Relaxed surfaces of CaLa4N4H (I4/m)

Miller indices refer to the conventional cell with roughly a = 8.3 Å, c = 5.2 Å. A slab's termination, or an adsorbate's site, needn't be the most stable one. Unless it was free, the lattice is the bulk crystal's, which may come from another functional.

A (001) slab with H added as an adsorbate (3 Ca, 4 H, 12 La and 12 N atoms), relaxed in RPBE with the first 20 atoms held:
31
Lattice="8.3634 0 0 0 8.3634 0 0 0 20.9741" pbc="T T F"
Ca 0 0 6.594
La 3.188 1.522 6.621
La 6.842 3.188 6.621
La 1.522 5.175 6.621
La 5.175 6.842 6.621
N 5.852 0.732 6.732
N 0.732 2.511 6.732
N 7.631 5.852 6.732
N 2.511 7.631 6.732
H 4.182 4.182 6.797
H 0 0 9.237
La 5.751 0.936 9.237
N 3.345 1.663 9.237
La 0.936 2.612 9.237
N 6.7 3.345 9.237
Ca 4.182 4.182 9.237
N 1.663 5.018 9.237
La 7.427 5.751 9.237
N 5.018 6.7 9.237
La 2.612 7.427 9.237
H 4.116 4.219 11.508
N 7.745 6.085 11.635
N 2.61 7.667 11.742
N 5.774 0.84 11.775
N 0.727 2.654 11.758
Ca 0.04 0.041 11.861
La 3.269 1.519 11.872
La 6.761 3.219 11.945
La 1.507 5.156 11.85
La 5.218 6.776 11.941
H 5.633 4.813 13.491

A (001) slab with H added as an adsorbate (3 Ca, 4 H, 12 La and 12 N atoms), relaxed in RPBE with the first 20 atoms held:
31
Lattice="8.3634 0 0 0 8.3634 0 0 0 20.9741" pbc="T T F"
Ca 0 0 6.594
La 3.188 1.522 6.621
La 6.842 3.188 6.621
La 1.522 5.175 6.621
La 5.175 6.842 6.621
N 5.852 0.732 6.732
N 0.732 2.511 6.732
N 7.631 5.852 6.732
N 2.511 7.631 6.732
H 4.182 4.182 6.797
H 0 0 9.237
La 5.751 0.936 9.237
N 3.345 1.663 9.237
La 0.936 2.612 9.237
N 6.7 3.345 9.237
Ca 4.182 4.182 9.237
N 1.663 5.018 9.237
La 7.427 5.751 9.237
N 5.018 6.7 9.237
La 2.612 7.427 9.237
N 5.823 0.7 11.746
N 7.518 5.563 11.675
N 2.758 7.573 11.678
N 0.755 2.425 11.779
H 4.126 4.137 11.785
La 3.198 1.511 11.854
La 6.863 3.21 11.853
La 5.127 6.831 11.859
La 1.419 5.325 12.092
Ca 8.326 0.062 12.163
H 0.682 6.979 13.733

A (001) slab with H added as an adsorbate (3 Ca, 4 H, 12 La and 12 N atoms), relaxed in RPBE with the first 20 atoms held:
31
Lattice="8.3634 0 0 0 8.3634 0 0 0 20.9741" pbc="T T F"
Ca 0 0 6.594
La 3.188 1.522 6.621
La 6.842 3.188 6.621
La 1.522 5.175 6.621
La 5.175 6.842 6.621
N 5.852 0.732 6.732
N 0.732 2.511 6.732
N 7.631 5.852 6.732
N 2.511 7.631 6.732
H 4.182 4.182 6.797
H 0 0 9.237
La 5.751 0.936 9.237
N 3.345 1.663 9.237
La 0.936 2.612 9.237
N 6.7 3.345 9.237
Ca 4.182 4.182 9.237
N 1.663 5.018 9.237
La 7.427 5.751 9.237
N 5.018 6.7 9.237
La 2.612 7.427 9.237
H 4.2 4.194 11.628
La 3.104 1.535 11.845
N 0.779 2.47 11.757
La 6.892 3.295 11.831
La 1.563 5.173 11.844
N 7.615 5.794 11.763
La 5.117 6.702 11.784
N 2.496 7.599 11.76
N 5.937 0.717 11.881
Ca 0.031 8.317 11.875
H 5.844 0.871 12.914

A (001) slab with O added as an adsorbate (3 Ca, 3 H, 12 La, 12 N and 1 O atoms), relaxed in RPBE with the first 20 atoms held:
31
Lattice="8.3634 0 0 0 8.3634 0 0 0 20.9741" pbc="T T F"
Ca 0 0 6.594
La 3.188 1.522 6.621
La 6.842 3.188 6.621
La 1.522 5.175 6.621
La 5.175 6.842 6.621
N 5.852 0.732 6.732
N 0.732 2.511 6.732
N 7.631 5.852 6.732
N 2.511 7.631 6.732
H 4.182 4.182 6.797
H 0 0 9.237
La 5.751 0.936 9.237
N 3.345 1.663 9.237
La 0.936 2.612 9.237
N 6.7 3.345 9.237
Ca 4.182 4.182 9.237
N 1.663 5.018 9.237
La 7.427 5.751 9.237
N 5.018 6.7 9.237
La 2.612 7.427 9.237
N 0.808 2.235 11.581
N 7.556 6.128 11.581
Ca 0 0 11.777
N 5.762 0.751 11.769
H 4.182 4.182 11.832
N 2.602 7.612 11.769
La 3.155 1.496 11.924
La 5.208 6.867 11.924
La 7.025 3.163 12.231
La 1.338 5.2 12.231
O 0 4.182 13.644

A (001) slab with O added as an adsorbate (3 Ca, 3 H, 12 La, 12 N and 1 O atoms), relaxed in RPBE with the first 20 atoms held:
31
Lattice="8.3634 0 0 0 8.3634 0 0 0 20.9741" pbc="T T F"
Ca 0 0 6.594
La 3.188 1.522 6.621
La 6.842 3.188 6.621
La 1.522 5.175 6.621
La 5.175 6.842 6.621
N 5.852 0.732 6.732
N 0.732 2.511 6.732
N 7.631 5.852 6.732
N 2.511 7.631 6.732
H 4.182 4.182 6.797
H 0 0 9.237
La 5.751 0.936 9.237
N 3.345 1.663 9.237
La 0.936 2.612 9.237
N 6.7 3.345 9.237
Ca 4.182 4.182 9.237
N 1.663 5.018 9.237
La 7.427 5.751 9.237
N 5.018 6.7 9.237
La 2.612 7.427 9.237
N 5.572 1.042 11.628
N 7.574 5.534 11.644
N 0.775 2.666 11.728
N 2.321 7.674 11.718
H 4.124 4.185 11.809
La 3.257 1.489 11.863
La 6.832 3.235 11.883
La 1.485 5.203 11.9
Ca 0.156 0.193 12.325
La 5.607 7.031 12.456
O 7.052 7.745 13.733

A (001) slab with O added as an adsorbate (3 Ca, 3 H, 12 La, 12 N and 1 O atoms), relaxed in RPBE with the first 20 atoms held:
31
Lattice="8.3634 0 0 0 8.3634 0 0 0 20.9741" pbc="T T F"
Ca 0 0 6.594
La 3.188 1.522 6.621
La 6.842 3.188 6.621
La 1.522 5.175 6.621
La 5.175 6.842 6.621
N 5.852 0.732 6.732
N 0.732 2.511 6.732
N 7.631 5.852 6.732
N 2.511 7.631 6.732
H 4.182 4.182 6.797
H 0 0 9.237
La 5.751 0.936 9.237
N 3.345 1.663 9.237
La 0.936 2.612 9.237
N 6.7 3.345 9.237
Ca 4.182 4.182 9.237
N 1.663 5.018 9.237
La 7.427 5.751 9.237
N 5.018 6.7 9.237
La 2.612 7.427 9.237
H 3.397 5.809 10.721
N 5.852 0.724 11.658
N 0.877 2.77 11.674
N 7.492 5.825 11.674
N 2.279 7.848 11.715
La 1.598 5.115 11.819
La 5.107 6.721 11.8
La 3.228 1.631 11.896
La 6.71 3.267 11.879
O 4.449 3.873 11.878
Ca 8.332 8.324 11.869

A (001) slab (3 Ca, 3 H, 12 La and 12 N atoms), relaxed in RPBE with the first 20 atoms held:
30
Lattice="8.3634 0 0 0 8.3634 0 0 0 20.9741" pbc="T T F"
Ca 0 0 6.594
La 3.188 1.522 6.621
La 6.842 3.188 6.621
La 1.522 5.175 6.621
La 5.175 6.842 6.621
N 5.852 0.732 6.732
N 0.732 2.511 6.732
N 7.631 5.852 6.732
N 2.511 7.631 6.732
H 4.182 4.182 6.797
H 0 0 9.237
La 5.751 0.936 9.237
N 3.345 1.663 9.237
La 0.936 2.612 9.237
N 6.7 3.345 9.237
Ca 4.182 4.182 9.237
N 1.663 5.018 9.237
La 7.427 5.751 9.237
N 5.018 6.7 9.237
La 2.612 7.427 9.237
N 5.869 0.737 11.747
N 0.735 2.486 11.745
H 4.182 4.182 11.685
N 7.629 5.877 11.745
N 2.494 7.627 11.747
Ca 0 0 11.875
La 3.171 1.521 11.857
La 6.842 3.17 11.853
La 1.521 5.193 11.853
La 5.192 6.843 11.857
